Relaxed crystal structures

EuDy2S4 (Pnma), relaxed in r2SCAN:
{"group": "Pnma", "cell": {"a": 11.876, "b": 3.962, "c": 14.237}, "sites": [["Eu", "4c", 0.2434, 0.25, 0.1617], ["Dy", "4c", 0.0692, 0.25, 0.3895], ["Dy", "4c", 0.0815, 0.25, 0.8994], ["S", "4c", 0.0871, 0.25, 0.5796], ["S", "4c", 0.292, 0.25, 0.8209], ["S", "4c", 0.3672, 0.25, 0.5284], ["S", "4c", 0.4779, 0.25, 0.2844]]}

EuDyCuS3 (Pnma), relaxed in r2SCAN:
{"group": "Pnma", "cell": {"a": 10.233, "b": 3.895, "c": 12.758}, "sites": [["Eu", "4c", 0.7805, 0.25, 0.0003], ["Dy", "4c", 0.0202, 0.25, 0.7401], ["Cu", "4c", 0.2313, 0.25, 0.2252], ["S", "4c", 0.0487, 0.25, 0.1174], ["S", "4c", 0.4018, 0.25, 0.1064], ["S", "4c", 0.265, 0.25, 0.8294]]}

Dy5S7 (C2/m), relaxed in r2SCAN:
{"group": "C2/m", "cell": {"a": 12.821, "b": 3.797, "c": 11.58, "beta": 104.6}, "sites": [["Dy", "2a", 0, 0, 0], ["Dy", "4i", 0.1115, 0, 0.4214], ["Dy", "4i", 0.3001, 0, 0.1879], ["S", "4i", 0.9582, 0, 0.2149], ["S", "4i", 0.341, 0, 0.9486], ["S", "4i", 0.2592, 0, 0.6472], ["S", "2d", 0, 0.5, 0.5]]}

Dy6Nb5S16 (Cm), relaxed in r2SCAN:
{"group": "Cm", "cell": {"a": 5.667, "b": 16.489, "c": 11.153, "beta": 90.14}, "sites": [["Nb", "2a", 0, 0, 0], ["Nb", "4b", 0.0006, 0.199, -0.001], ["Nb", "4b", 0.002, 0.3995, -0.0003], ["S", "2a", 0.3323, 0, 0.1403], ["S", "4b", 0.3369, 0.202, 0.1408], ["S", "4b", 0.3353, 0.3993, 0.1454], ["S", "2a", 0.3354, 0, 0.8599], ["S", "4b", 0.3316, 0.2002, 0.8568], ["S", "4b", 0.3354, 0.4026, 0.8543], ["Dy", "2a", 0.0554, 0, 0.3439], ["Dy", "4b", 0.0825, 0.334, 0.3506], ["S", "2a", 0.573, 0, 0.4031], ["S", "4b", 0.5781, 0.333, 0.4029], ["Dy", "2a", 0.594, 0, 0.6506], ["Dy", "4b", 0.5656, 0.3326, 0.651], ["S", "2a", 0.0799, 0, 0.5948], ["S", "4b", 0.0759, 0.3336, 0.597]]}

LiDyS2 (R-3m), relaxed in r2SCAN:
{"group": "R-3m", "cell": {"a": 3.901, "c": 18.515}, "sites": [["Dy", "3a", 0, 0, 0], ["Li", "3b", 0, 0, 0.5], ["S", "6c", 0, 0, 0.2502]]}

EuBi2S4 (R-3m), relaxed in r2SCAN:
{"group": "R-3m", "cell": {"a": 4.097, "c": 39.051}, "sites": [["Eu", "3a", 0, 0, 0], ["Bi", "6c", 0, 0, 0.4255], ["S", "6c", 0, 0, 0.1273], ["S", "6c", 0, 0, 0.2903]]}

Li5DyS4 (R3m), relaxed in r2SCAN:
{"group": "R3m", "cell": {"a": 3.996, "c": 39.545}, "sites": [["Dy", "3a", 0, 0, 0.3765], ["S", "3a", 0, 0, -0.0002], ["S", "3a", 0, 0, 0.7425], ["S", "3a", 0, 0, 0.1644], ["S", "3a", 0, 0, 0.5823], ["Li", "3a", 0, 0, 0.8074], ["Li", "3a", 0, 0, 0.5153], ["Li", "3a", 0, 0, 0.2243], ["Li", "3a", 0, 0, 0.9322], ["Li", "3a", 0, 0, 0.6422]]}

Li5DyS4 (R-3m), relaxed in r2SCAN:
{"group": "R-3m", "cell": {"a": 4.019, "c": 77.563}, "sites": [["Dy", "6c", 0, 0, 0.4625], ["S", "6c", 0, 0, 0.3545], ["S", "6c", 0, 0, 0.0636], ["S", "6c", 0, 0, 0.2275], ["S", "6c", 0, 0, 0.1447], ["Li", "6c", 0, 0, 0.3228], ["Li", "6c", 0, 0, 0.0318], ["Li", "6c", 0, 0, 0.3863], ["Li", "6c", 0, 0, 0.2593], ["Li", "6c", 0, 0, 0.0955]]}

Li5EuS4 (R-3m), relaxed in r2SCAN:
{"group": "R-3m", "cell": {"a": 4.091, "c": 77.111}, "sites": [["Eu", "6c", 0, 0, 0.4622], ["S", "6c", 0, 0, 0.3545], ["S", "6c", 0, 0, 0.0634], ["S", "6c", 0, 0, 0.2277], ["S", "6c", 0, 0, 0.1454], ["Li", "6c", 0, 0, 0.3226], ["Li", "6c", 0, 0, 0.0316], ["Li", "6c", 0, 0, 0.3863], ["Li", "6c", 0, 0, 0.2596], ["Li", "6c", 0, 0, 0.0955]]}

Li3DyS3 (Pm), relaxed in r2SCAN:
{"group": "Pm", "cell": {"a": 6.949, "b": 3.982, "c": 19.808, "beta": 83.09}, "sites": [["Dy", "1a", 0.6525, 0, 0.0687], ["Dy", "1b", 0.1467, 0.5, 0.0676], ["Dy", "1a", 0.7646, 0, 0.7406], ["Dy", "1b", 0.247, 0.5, 0.7525], ["S", "1a", 0.0028, 0, 0.0039], ["S", "1b", 0.5048, 0.5, 0.0032], ["S", "1a", 0.2859, 0, 0.1568], ["S", "1b", 0.7838, 0.5, 0.157], ["S", "1a", 0.893, 0, 0.3243], ["S", "1b", 0.3946, 0.5, 0.3258], ["S", "1a", 0.5033, 0, 0.4967], ["S", "1b", 0.003, 0.5, 0.491], ["S", "1a", 0.1281, 0, 0.6711], ["S", "1b", 0.6008, 0.5, 0.6649], ["S", "1a", 0.4141, 0, 0.8219], ["S", "1b", 0.8848, 0.5, 0.8164], ["Li", "1a", 0.9366, 0, 0.2028], ["Li", "1b", 0.435, 0.5, 0.2038], ["Li", "1a", 0.2397, 0, 0.2887], ["Li", "1b", 0.7383, 0.5, 0.2885], ["Li", "1a", 0.5425, 0, 0.3735], ["Li", "1b", 0.0463, 0.5, 0.3708], ["Li", "1a", 0.8511, 0, 0.4538], ["Li", "1b", 0.3442, 0.5, 0.4602], ["Li", "1a", 0.1229, 0, 0.5467], ["Li", "1b", 0.6716, 0.5, 0.5397], ["Li", "1a", 0.4558, 0, 0.6191], ["Li", "1b", 0.5571, 0.5, 0.8778]]}

Li3DyS3 (P-31m), relaxed in r2SCAN:
{"group": "P-31m", "cell": {"a": 6.909, "c": 6.457}, "sites": [["Dy", "2c", "1/3", "2/3", 0], ["S", "6k", 0.352, 0, 0.247], ["Li", "6k", 0.3202, 0, 0.633]]}

Li3DyS3 (R-3), relaxed in r2SCAN:
{"group": "R-3", "cell": {"a": 6.96, "c": 19.278}, "sites": [["Li", "18f", 0.0103, 0.3049, 0.1216], ["Dy", "6c", 0, 0, 0.3336], ["S", "18f", 0.0042, 0.3656, 0.9166]]}
